Relaxed structures: amorphous W69B22Si9

A learned potential made each cell by melting and quenching, and DFT then relaxed it at 0 K.

A cell of the glass, with its volume free (22 B, 9 Si and 69 W atoms), relaxed in r2SCAN:
100
Lattice="11.0852 0 0 0 11.0852 0 0 0 11.0852" pbc="T T T"
Si 2.626 1.938 0.112
B 9.125 8.62 0.063
B 6.447 4.469 0.319
B 10.681 3.522 0.617
W 4.216 3.866 0.584
W 4.515 10.599 0.711
W 7.344 6.815 0.762
Si 2.545 9.038 0.808
W 7.462 10.433 0.81
W 6.18 2.141 1.044
W 4.341 6.94 1.02
B 2.56 5.351 1.147
W 10.033 10.708 1.151
W 8.653 4.323 1.286
W 0.008 8.129 1.36
W 1.53 0.107 1.645
Si 8.301 1.425 1.925
W 0.384 5.31 1.868
W 1.773 3.109 2.011
B 9.431 6.36 2.033
W 6.161 8.751 2.244
W 6.007 4.842 2.402
W 10.455 2.387 2.531
W 8.849 8.582 2.471
W 3.779 1.431 2.55
W 2.25 7.262 2.758
W 6.094 0.27 3.122
W 3.623 9.616 3.115
B 9.65 4.824 3.253
W 3.444 4.941 3.26
Si 5.043 6.985 3.55
W 0.543 9.506 3.571
W 7.882 3.187 3.694
W 7.787 6.456 3.694
W 9.401 0.176 3.822
B 7.528 9.88 3.806
B 2.824 2.988 3.992
W 10.727 6.816 3.999
W 1.446 1.178 4.188
W 5.326 2.765 4.247
W 0.585 4.003 4.497
B 1.775 5.94 4.561
B 1.646 7.775 4.883
W 6.06 8.873 5.102
W 4.209 0.033 5.191
W 9.041 8.993 5.16
B 3.471 2.056 5.289
W 6.052 5.12 5.288
W 9.842 2.112 5.442
W 7.079 0.613 5.506
W 9.2 4.965 5.487
W 3.603 6.785 5.624
B 0.185 8.403 5.648
B 7.479 3.066 5.938
W 2.898 4.121 5.933
B 4.084 8.938 5.994
W 0.467 10.692 6.027
B 0.825 2.132 6.142
B 9.905 7.095 6.086
W 7.721 7.168 6.496
W 0.836 6.34 6.582
Si 9.232 10.965 6.77
W 5.331 2.41 6.863
W 2.189 8.89 7.038
W 2.573 1.338 7.204
Si 9.443 3.464 7.378
Si 4.789 4.977 7.428
W 5.282 7.597 7.635
W 7.281 9.662 7.584
W 0.805 3.828 7.735
W 7.225 4.683 7.672
W 10.289 8.707 7.731
W 4.66 10.341 7.674
W 7.926 1.642 7.925
W 9.658 5.936 8.072
W 10.9 1.182 8.169
W 2.78 6.08 8.412
B 4.428 1.361 8.642
B 1.174 7.749 8.739
W 3.463 3.434 8.928
B 0.577 5.847 9.041
B 1.536 2.206 9.179
W 7.92 7.552 9.243
W 8.996 10.321 9.519
W 2.692 0.116 9.643
W 6.159 0.387 9.641
W 6.132 3.115 9.572
W 3.411 8.593 9.554
W 9.664 3.475 9.722
W 5.396 5.892 9.806
Si 7.883 5.139 10.035
W 0.551 9.531 10.063
W 5.96 8.857 10.223
W 1.349 4.207 10.446
Si 8.331 1.555 10.525
B 4.489 1.691 10.455
B 3.336 5.486 10.519
W 10.132 6.266 10.75
W 1.682 6.933 10.817
W 0.138 1.49 10.85

A cell of the glass, with its volume free (22 B, 9 Si and 69 W atoms), relaxed in r2SCAN:
100
Lattice="11.0981 0 0 0 11.0981 0 0 0 11.0981" pbc="T T T"
W 2.355 4.272 0.262
Si 0.59 6.673 0.442
Si 8.678 9.038 0.502
W 0.317 2.21 0.599
W 4.687 6.012 0.584
Si 9.007 1.678 0.922
W 5.329 10.488 0.868
Si 1.206 10.902 0.863
W 3.094 1.607 1.039
B 5.467 1.584 1.133
W 7.591 5.866 1.529
W 10.785 4.79 1.642
Si 4.113 8.265 1.558
B 5.821 4.655 1.895
W 1.528 8.539 1.872
W 7.071 2.896 2.088
W 10.045 10.491 2.109
W 7.386 0.181 2.17
W 2.485 6.085 2.229
B 8.844 4.204 2.326
W 9.841 7.611 2.349
Si 6.992 8.344 2.271
W 4.056 3.624 2.551
W 3.164 10.42 2.605
W 0.947 0.788 3.131
W 5.3 6.495 3.135
W 9.81 2.364 3.158
W 1.478 3.45 3.223
W 5.149 1.112 3.392
B 2.986 1.627 3.458
B 0.63 7.021 3.562
B 8.699 0.222 3.877
B 8.198 3.804 3.862
W 5.43 9.408 3.925
Si 7.975 6.598 3.975
B 1.303 5.512 4.119
W 10.118 5.098 4.183
W 0.599 9.22 4.206
W 8.587 9.159 4.228
W 5.912 4.049 4.337
W 3.176 7.943 4.319
B 6.944 10.925 4.428
B 0.309 2.338 4.794
W 7.598 1.856 4.855
W 3.402 5.327 4.9
W 10.356 0.381 5.209
W 2.656 10.956 5.281
W 3.805 2.652 5.493
W 5.985 7.105 5.567
W 7.936 4.599 5.904
W 0.839 6.865 5.914
W 1.194 4.053 5.976
B 1.986 8.841 6.028
W 5.414 0.547 6.114
B 6.145 2.748 6.435
W 9.791 2.846 6.417
B 10.254 5.233 6.362
W 8.912 7.11 6.383
W 7.321 9.807 6.508
W 10.502 9.121 6.572
W 4.327 9.3 6.605
W 5.321 4.856 6.916
W 1.058 1.51 6.97
B 3.233 4.005 7.229
W 3.464 6.997 7.222
B 7.276 5.895 7.581
Si 10.024 0.267 7.731
W 7.599 1.107 7.726
Si 3.209 0.321 8.007
B 0.223 3.53 8.021
W 6.204 7.83 8.071
W 1.559 5.478 8.218
W 1.819 8.994 8.247
W 4.852 2.25 8.33
W 9.291 4.984 8.355
W 7.146 3.526 8.551
B 8.328 6.962 8.599
W 10.757 7.329 8.679
B 10.748 9.699 8.743
B 4.145 8.573 8.934
W 8.444 9.152 8.898
W 5.511 10.543 8.98
W 2.093 2.8 9.123
W 9.782 2.364 9.237
W 4.061 4.952 9.179
W 1.029 0.336 9.547
B 4.774 7.041 9.619
W 6.763 5.741 9.818
W 0.032 4.632 10.116
W 2.595 7.322 10.17
W 9.506 0.017 10.353
W 7.025 1.398 10.446
B 4.715 1.101 10.534
W 3.157 10.051 10.505
B 7.255 10.323 10.524
W 9.19 6.728 10.736
W 0.029 8.97 10.796
W 6.365 8.227 10.873
W 5.188 3.405 10.978
W 8.591 3.942 11.033

A cell of the glass, with its volume free (22 B, 9 Si and 69 W atoms), relaxed in r2SCAN:
100
Lattice="11.1051 0 0 0 11.1051 0 0 0 11.1051" pbc="T T T"
B 4.891 8.121 0.008
Si 5.393 4.984 0.079
W 0.57 7.208 0.19
W 0.903 2.898 0.366
W 3.411 6.378 0.447
W 9.737 9.634 0.436
W 9.382 1.387 0.471
W 7.747 4.522 0.554
W 8.668 7.017 0.556
W 1.34 9.598 0.722
W 6.8 8.94 0.767
B 10.304 5.801 1.621
W 5.266 0.218 1.662
W 3.878 9.013 1.687
W 7.218 2.081 1.802
W 6.065 6.662 1.781
W 1.478 5.139 1.888
B 2.761 11.01 1.876
W 9.932 3.605 1.958
W 0.441 0.753 2.054
B 1.922 7.589 2.07
W 4.727 3.863 2.206
W 2.849 2.123 2.346
B 7.705 7.993 2.642
W 8.162 10.677 2.634
W 10.812 7.661 2.741
B 10.333 9.859 2.742
B 9.421 1.435 2.756
B 0.912 3.102 2.842
W 3.748 6.709 3.078
W 8.69 6.011 3.176
Si 7.023 4.24 3.264
W 1.51 9.612 3.415
W 5.992 9.235 3.515
Si 5.37 1.762 3.683
B 10.435 2.405 3.857
W 3.756 10.932 3.891
B 9.053 3.9 3.957
B 4.847 5.177 3.973
B 1.611 0.763 4.247
W 2.72 4.109 4.316
W 8.963 8.705 4.324
W 7.913 2.03 4.399
W 11.068 4.606 4.421
W 1.53 6.839 4.4
W 10.376 0.226 4.573
W 6.378 6.736 4.665
W 3.807 8.557 4.981
W 5.541 3.682 5.239
B 0.19 8.665 5.229
B 9.677 3.083 5.401
W 7.464 10.643 5.392
W 3.437 1.762 5.516
B 6.025 8.752 5.713
W 8.215 4.847 5.758
W 0.744 2.295 5.851
W 3.846 6.009 5.895
W 1.573 10.329 6.018
W 10.221 6.789 6.064
W 4.967 10.624 6.484
Si 6.383 1.657 6.572
Si 1.507 5.097 6.568
W 9.734 9.627 6.815
W 9.007 1.545 6.921
W 7.721 7.748 6.927
W 1.925 7.807 6.957
B 11.006 0.369 7.121
W 10.242 4.166 7.312
W 6.114 5.501 7.284
W 3.69 3.638 7.393
W 4.827 7.954 7.517
W 2.085 1.007 7.857
Si 7.236 10.502 7.866
B 7.954 3.728 7.955
B 11 1.875 8.069
B 9.842 7.751 8.103
Si 3.146 9.897 8.083
W 4.648 1.354 8.547
W 0.524 6.414 8.631
W 3.331 5.815 8.747
W 1.27 3.619 8.779
W 8.552 5.847 8.757
W 9.408 0.066 9.133
W 0.383 9.267 9.085
W 7.242 1.74 9.172
W 5.912 3.894 9.16
W 8.217 8.775 9.389
W 9.599 2.939 9.522
B 2.403 2.021 9.739
W 6.032 6.939 9.697
W 5.363 9.945 9.693
B 9.986 7.438 9.845
W 2.997 8.328 9.896
W 0.555 0.661 10.117
B 1.687 5.146 10.506
W 10.484 5.044 10.636
W 3.269 0.352 10.828
W 3.385 3.622 10.763
Si 5.348 2.065 11.031
Si 7.393 0.009 11.071

A cell of the glass, with its volume free (22 B, 9 Si and 69 W atoms), relaxed in r2SCAN:
100
Lattice="11.1039 0 0 0 11.1039 0 0 0 11.1039" pbc="T T T"
B 7.88 6.929 0.035
W 6.72 3.775 0.059
W 8.369 1.171 0.537
Si 5.791 1.416 0.616
W 10.61 10.554 0.563
W 4.455 5.367 0.739
W 5.909 8.082 0.791
B 6.745 5.843 1.014
W 11.056 2.023 1.112
W 1.506 8.724 1.104
W 10.947 6.252 1.206
B 3.715 7.68 1.17
B 2.356 1.95 1.349
W 2.069 4.177 1.32
W 8.785 4.355 1.557
W 8.125 9.744 1.806
Si 5.638 10.504 1.918
B 3.157 0.708 2.238
W 4.416 2.76 2.213
Si 7.086 2.465 2.256
B 9.367 2.448 2.39
W 7.951 7.06 2.459
W 2.262 6.525 2.57
W 10.446 8.578 2.743
W 3.528 9.335 2.81
W 1.25 10.844 2.834
W 11.069 4.284 3.043
B 3.822 4.826 2.988
W 4.905 6.968 3.035
W 9.824 0.436 3.105
W 6.301 4.694 3.111
B 9.94 6.366 3.171
B 1.428 8.618 3.544
W 1.829 2.255 3.578
W 6.381 9.113 3.832
W 7.275 0.413 4.049
W 4.543 0.519 3.969
B 5.993 2.445 4.136
B 8.828 9.825 4.237
W 8.379 2.779 4.326
B 1.942 4.485 4.444
B 2.764 7.838 4.476
B 0.186 1.007 4.646
W 8.866 5.212 4.695
W 0.671 6.435 4.666
W 3.971 3.239 4.867
W 6.494 6.789 5.15
W 9.127 7.717 5.062
W 3.688 5.918 5.15
W 10.988 9.78 5.223
Si 2.382 10.226 5.243
W 0.081 3.318 5.478
B 5.789 10.66 5.679
W 6.384 4.222 5.766
W 4.415 8.846 5.761
W 9.327 0.697 5.952
W 3.876 0.844 6.448
W 7.678 9.558 6.357
W 6.583 1.518 6.485
W 1.068 1 6.646
W 1.727 7.956 6.713
W 8.944 3.451 6.939
W 2.069 4.821 6.88
W 10.51 5.875 6.931
W 7.89 6.315 7.32
B 0.687 9.941 7.346
W 4.466 3.258 7.516
Si 5.007 5.676 7.453
Si 5.98 7.898 7.543
W 10.069 8.394 7.737
B 10.087 1.756 7.795
W 5.5 10.273 8.094
W 2.744 10.277 8.155
W 0.269 3.569 8.382
W 7.01 4.055 8.42
W 3.583 7.551 8.45
W 2.605 1.898 8.537
W 8.395 0.298 8.615
W 0.235 0.564 9.178
W 6.082 1.693 9.217
W 0.694 6.361 9.153
W 7.802 8.54 9.243
W 3.023 4.879 9.442
W 0.942 8.981 9.504
B 9.884 9.914 9.511
W 9.13 5.735 9.62
B 5.536 8.446 9.597
B 5.12 4.193 9.661
B 4.165 0.324 9.818
W 9.143 2.786 9.786
W 6.138 6.27 9.779
Si 1.449 2.735 10.442
W 3.738 9.29 10.61
W 6.346 10.425 10.632
W 3.91 2.606 10.696
B 8.563 10.173 10.676
Si 10.86 4.292 10.901
W 9.853 8.12 10.924
W 2.177 0.249 11.024
Si 2.37 6.694 11.003

A cell of the glass, with its volume free (22 B, 9 Si and 69 W atoms), relaxed in r2SCAN:
100
Lattice="11.097 0 0 0 11.097 0 0 0 11.097" pbc="T T T"
B 6.034 9.52 0.028
W 10.683 1.997 0.109
B 6.03 0.156 0.396
B 10.346 4.515 0.567
W 5.702 4.397 0.736
W 10.439 9.995 0.737
W 3.193 5.964 1.018
W 5.99 7.439 0.987
W 4.06 1.571 1.222
Si 1.571 8.274 1.297
W 1.467 3.477 1.426
W 8.578 5.905 1.37
W 6.802 1.81 1.777
B 3.7 3.854 1.813
B 7.571 3.949 1.767
W 7.654 9.747 1.768
W 5.112 10.073 2.078
Si 9.176 0.821 2.188
W 0.446 5.745 2.176
Si 9.92 7.891 2.24
W 2.608 10.54 2.296
W 0.559 0.948 2.391
W 9.59 3.327 2.421
W 3.593 7.81 2.793
W 5.63 5.763 3.007
B 5.78 8.195 3.191
Si 2.651 2.246 3.344
W 9.631 9.918 3.539
W 5.039 3.185 3.579
W 7.759 7.342 3.616
W 2.895 5.149 3.674
W 0.989 8.751 3.703
Si 7.407 3.629 3.788
Si 9.588 5.5 3.781
W 4.64 0.692 4.096
W 7.415 0.961 4.228
W 0.604 3.379 4.313
W 10.024 1.143 4.666
B 2.619 7.462 4.759
W 0.658 6.302 4.875
W 6.738 9.56 4.862
W 1.466 0.285 4.987
W 3.593 9.631 5.082
W 4.974 7.232 5.243
W 9.221 3.488 5.382
B 8.732 10.492 5.507
B 1.962 4.625 5.648
W 9.823 8.366 5.569
B 4.273 2.206 5.676
W 6.75 5.196 5.729
B 7.425 7.547 5.864
B 3.52 0.683 6.092
W 6.393 2.552 6.063
W 4.27 4.364 6.102
W 2.163 2.542 6.33
W 9.29 6.024 6.306
W 1.37 8.771 6.356
W 2.738 6.405 6.745
Si 10.671 10.514 6.713
B 6.063 8.491 6.816
B 0.282 6.875 7.027
W 8.333 1.005 7.074
W 10.835 1.926 7.113
W 5.348 10.733 7.071
W 0.365 4.602 7.303
B 5.141 6.062 7.329
W 8.086 9.345 7.381
W 3.771 8.597 7.841
W 8.555 3.81 7.893
W 2.33 11.083 7.859
B 6.323 1.606 8.047
W 4.15 2.054 8.029
W 7.367 6.671 7.966
Si 2.77 4.359 8.24
W 10.241 8.25 8.408
W 5.962 4.158 8.532
B 9.41 2.001 9.116
B 7.623 2.097 9.118
W 1.522 7.139 9.058
W 1.403 2.275 9.212
B 10.438 3.468 9.172
W 5.938 8.423 9.184
W 10.127 10.845 9.182
W 6.998 10.895 9.183
B 2.304 9.375 9.424
W 9.572 5.693 9.498
W 4.489 6.183 9.562
W 4.362 10.668 9.894
B 0.577 9.234 9.96
B 3.31 1.486 10.115
W 0.992 4.76 10.23
W 5.734 2.06 10.292
Si 7.087 6 10.326
W 3.522 3.681 10.499
W 8.335 8.628 10.457
W 8.321 3.533 10.747
W 1.692 11.091 10.783
W 8.377 0.746 10.981
W 3.675 8.451 11.007
W 10.857 7.265 11.085

A cell of the glass, with its volume free (22 B, 9 Si and 69 W atoms), relaxed in r2SCAN:
100
Lattice="11.1161 0 0 0 11.1161 0 0 0 11.1161" pbc="T T T"
W 10.848 10.664 0.098
W 2.268 3.071 0.398
W 2.522 5.788 0.367
W 3.976 1.159 0.546
W 2.455 10.072 0.466
B 7.3 7.54 0.618
B 5.709 8.519 0.631
W 5.366 6.295 0.736
W 7.54 9.76 0.859
W 5.244 3.528 0.957
B 1.386 0.979 1.084
W 10.993 5.101 1.235
W 0.458 8.001 1.205
Si 9.244 0.703 1.44
W 6.901 1.388 1.373
Si 9.106 3.051 1.58
W 7.57 5.079 1.608
W 3.624 8.018 1.58
B 9.756 9.439 1.727
B 1.905 4.422 2.054
W 8.99 7.292 2.182
W 5.284 10.291 2.321
W 0.453 2.594 2.436
B 5.073 1.634 2.528
B 5.578 5.047 2.733
Si 1.87 9.182 2.827
W 0.086 11.015 2.808
W 2.899 0.507 2.916
W 3.517 5.734 2.977
W 6.315 7.534 2.951
W 3.461 3.055 3.054
B 10.912 6.441 3.215
W 8.217 10.198 3.422
W 6.754 3.226 3.464
W 9.494 4.609 3.462
W 9.052 1.699 3.833
W 10.478 8.703 3.932
W 1.105 4.671 4.049
B 8.072 6.237 4.171
W 3.88 8.29 4.248
B 8.262 8.012 4.265
W 6.186 0.889 4.441
B 4.277 10.478 4.413
W 1.446 7.288 4.568
W 1.192 1.805 4.961
W 5.528 5.212 4.993
W 1.912 10.204 4.981
B 5.582 7.393 5.199
W 6.143 9.493 5.334
Si 3.279 3.145 5.455
B 8.677 9.207 5.517
Si 10.307 3.349 5.573
W 10.24 11.033 5.598
W 10.345 6.185 5.705
B 7.897 10.942 5.655
W 8.069 4.5 5.782
Si 3.15 6.039 5.777
W 3.91 0.726 6.081
W 7.451 7.164 6.192
W 5.966 2.888 6.409
W 8.542 1.709 6.707
W 1.309 4.371 6.686
B 1.276 6.839 6.697
W 11.051 8.742 6.687
W 2.781 8.598 7.088
W 1.563 -0.001 7.305
W 4.965 6.876 7.352
W 4.014 4.29 7.462
W 6.231 0.417 7.579
W 0.086 2.105 7.636
W 8.169 9.51 7.708
B 0.192 5.995 7.814
Si 2.757 2.224 8.013
Si 5.497 9.235 7.959
W 9.116 6.883 8.056
W 9.738 4.261 8.209
W 6.819 4.876 8.207
B 7.293 2.365 8.413
W 2.355 6.472 8.62
B 10.226 8.702 8.635
W 10.221 10.973 8.612
B 9.134 2.071 8.823
W 3.776 10.859 8.963
W 1.214 9.191 9.285
W 1.206 4.112 9.365
W 6.686 7.551 9.377
W 5.358 2.38 9.497
W 4.451 5.18 9.743
W 8.009 0.438 9.879
W 1.606 1.024 9.863
W 4.082 8.264 9.895
W 0.039 6.591 9.98
B 10.252 4.517 10.354
W 7.925 3.193 10.478
B 6.441 4.767 10.534
W 8.51 5.906 10.477
Si 5.67 10.796 10.549
W 10.551 2.298 10.571
W 9.349 8.511 10.622
B 2.045 7.775 10.735
